Relaxed structures from a DFT study of COOH adsorbed on Si-terminated MnP-type RhSi(011) (axes b < a < c)

They can include metastable forms and reference structures, such as a clean host or a free molecule. Learned potentials proposed many of the starting structures, and made any amorphous part.

A slab (CHO2Rh48Si48), relaxed in rev-vdW-DF2 with the first 48 atoms held:
100
Lattice="13.2151 0 0 -5.5688 11.9845 0 0 0 22.5" pbc="T T F"
Si 12.645 1.027 6
Si 5.431 1.414 6
Si 7.949 4.023 6
Si 0.735 4.41 6
Si 3.253 7.019 6
Si 9.255 7.406 6
Si -1.443 10.016 6
Si 4.559 10.403 6
Rh 10.353 0.718 6.726
Rh 1.421 2.201 6.726
Rh 5.657 3.714 6.726
Rh 9.94 5.197 6.726
Rh 0.961 6.71 6.726
Rh 5.244 8.194 6.726
Rh -3.735 9.707 6.726
Rh 0.548 11.19 6.726
Rh 3.475 0.243 6.992
Rh 7.711 1.756 6.992
Rh -1.221 3.239 6.992
Rh 3.015 4.752 6.992
Rh 7.298 6.235 6.992
Rh -1.681 7.748 6.992
Rh 2.602 9.231 6.992
Rh 6.838 10.744 6.992
Si 3.701 2.543 7.718
Si 9.702 2.93 7.718
Si -0.995 5.539 7.718
Si 5.006 5.926 7.718
Si 7.524 8.535 7.718
Si 0.31 8.922 7.718
Si 2.828 11.531 7.718
Si -4.386 11.918 7.718
Si 0.161 2.173 8.795
Si 6.162 2.559 8.795
Si 8.68 5.169 8.795
Si 1.466 5.556 8.795
Si 3.984 8.165 8.795
Si -3.23 8.552 8.795
Si -0.712 11.161 8.795
Si 5.289 11.548 8.795
Rh 6.848 0.35 9.521
Rh 11.084 1.863 9.521
Rh 2.152 3.346 9.521
Rh 6.388 4.859 9.521
Rh -2.544 6.343 9.521
Rh 1.692 7.856 9.521
Rh 5.975 9.339 9.521
Rh -3.004 10.852 9.521
Rh 4.222 1.395 9.732
Rh 8.445 2.919 9.734
Rh 3.743 5.911 9.727
Rh 8.045 7.385 9.733
Rh -0.951 8.928 9.717
Rh 3.349 10.382 9.729
Rh 7.569 11.91 9.733
Rh -0.446 4.427 9.806
Si -0.272 6.747 10.443
Si 9.125 0.707 10.482
Si 1.931 1.072 10.481
Si 4.429 3.702 10.48
Si 10.455 4.066 10.51
Si 5.747 7.075 10.479
Si 8.25 9.695 10.477
Si 1.06 10.071 10.49
Si 2.288 6.803 11.649
Si 5.62 0.453 11.667
Si 11.701 0.8 11.672
Si 0.907 3.383 11.66
Si 7.01 3.785 11.662
Si 9.434 6.438 11.66
Si 4.734 9.448 11.662
Si -2.383 9.76 11.659
Rh -1.662 7.539 12.216
Rh 3.318 0.149 12.252
Rh 7.706 1.572 12.263
Rh -1.395 3.14 12.341
Rh 2.998 4.558 12.255
Rh 7.13 6.157 12.259
Rh 2.433 9.154 12.262
Rh 6.838 10.561 12.259
Rh 0.718 1.14 12.518
Rh 5.014 2.633 12.498
Rh 9.226 4.158 12.516
Rh 0.323 5.526 12.481
Rh 4.526 7.153 12.496
Rh 8.839 8.612 12.489
Rh -0.168 10.141 12.502
Rh 4.134 11.618 12.493
Si 2.727 2.31 13.047
Si 5.228 4.944 13.024
Si 6.528 8.331 13.036
Si -4.145 10.911 13.043
Si 9.927 1.93 13.062
Si -2.006 5.349 13.077
Si 1.834 11.314 13.058
Si 0.526 7.964 13.153
C 0.785 5.914 14.391
O 0.843 7.158 14.747
H 0.924 4.16 15.019
O 0.973 5.068 15.388

A slab (CHO2Rh48Si48), relaxed in rev-vdW-DF2 with the first 48 atoms held:
100
Lattice="13.2151 0 0 -5.5688 11.9845 0 0 0 22.5" pbc="T T F"
Si 12.645 1.027 6
Si 5.431 1.414 6
Si 7.949 4.023 6
Si 0.735 4.41 6
Si 3.253 7.019 6
Si 9.255 7.406 6
Si -1.443 10.016 6
Si 4.559 10.403 6
Rh 10.353 0.718 6.726
Rh 1.421 2.201 6.726
Rh 5.657 3.714 6.726
Rh 9.94 5.197 6.726
Rh 0.961 6.71 6.726
Rh 5.244 8.194 6.726
Rh -3.735 9.707 6.726
Rh 0.548 11.19 6.726
Rh 3.475 0.243 6.992
Rh 7.711 1.756 6.992
Rh -1.221 3.239 6.992
Rh 3.015 4.752 6.992
Rh 7.298 6.235 6.992
Rh -1.681 7.748 6.992
Rh 2.602 9.231 6.992
Rh 6.838 10.744 6.992
Si 3.701 2.543 7.718
Si 9.702 2.93 7.718
Si -0.995 5.539 7.718
Si 5.006 5.926 7.718
Si 7.524 8.535 7.718
Si 0.31 8.922 7.718
Si 2.828 11.531 7.718
Si -4.386 11.918 7.718
Si 0.161 2.173 8.795
Si 6.162 2.559 8.795
Si 8.68 5.169 8.795
Si 1.466 5.556 8.795
Si 3.984 8.165 8.795
Si -3.23 8.552 8.795
Si -0.712 11.161 8.795
Si 5.289 11.548 8.795
Rh 6.848 0.35 9.521
Rh 11.084 1.863 9.521
Rh 2.152 3.346 9.521
Rh 6.388 4.859 9.521
Rh -2.544 6.343 9.521
Rh 1.692 7.856 9.521
Rh 5.975 9.339 9.521
Rh -3.004 10.852 9.521
Rh 4.222 1.391 9.728
Rh 8.442 2.919 9.732
Rh -0.469 4.394 9.732
Rh 8.047 7.385 9.729
Rh -0.948 8.914 9.733
Rh 3.349 10.384 9.739
Rh 7.572 11.912 9.736
Rh 3.742 5.904 9.791
Si 9.122 0.709 10.483
Si 1.945 1.075 10.48
Si 4.431 3.692 10.468
Si 10.451 4.079 10.478
Si -0.264 6.703 10.472
Si 5.77 7.077 10.472
Si 8.255 9.697 10.486
Si 1.061 10.071 10.492
Si 0.942 3.425 11.639
Si 5.61 0.471 11.664
Si 11.699 0.793 11.662
Si 7.013 3.794 11.657
Si 9.45 6.459 11.662
Si 2.317 6.822 11.651
Si 4.746 9.462 11.67
Si -2.377 9.785 11.668
Rh 3.315 0.159 12.285
Rh 7.702 1.592 12.262
Rh -1.371 3.165 12.255
Rh 7.155 6.161 12.264
Rh -1.673 7.568 12.256
Rh 2.452 9.163 12.296
Rh 6.844 10.57 12.27
Rh 2.939 4.607 12.409
Rh 0.718 1.156 12.467
Rh 4.979 2.651 12.475
Rh 9.243 4.166 12.498
Rh 0.323 5.638 12.498
Rh 4.55 7.149 12.483
Rh 8.847 8.632 12.503
Rh -0.15 10.159 12.508
Rh 4.139 11.639 12.507
Si 9.941 1.957 13.043
Si 5.287 4.938 13.045
Si -1.974 5.336 13.041
Si 0.54 7.953 13.046
Si 6.539 8.338 13.033
Si 1.837 11.346 13.049
Si -4.143 10.934 13.061
Si 2.709 2.276 13.196
C 2.483 4.349 14.333
O 2.408 3.131 14.774
H 2.392 6.144 14.85
O 2.334 5.261 15.278
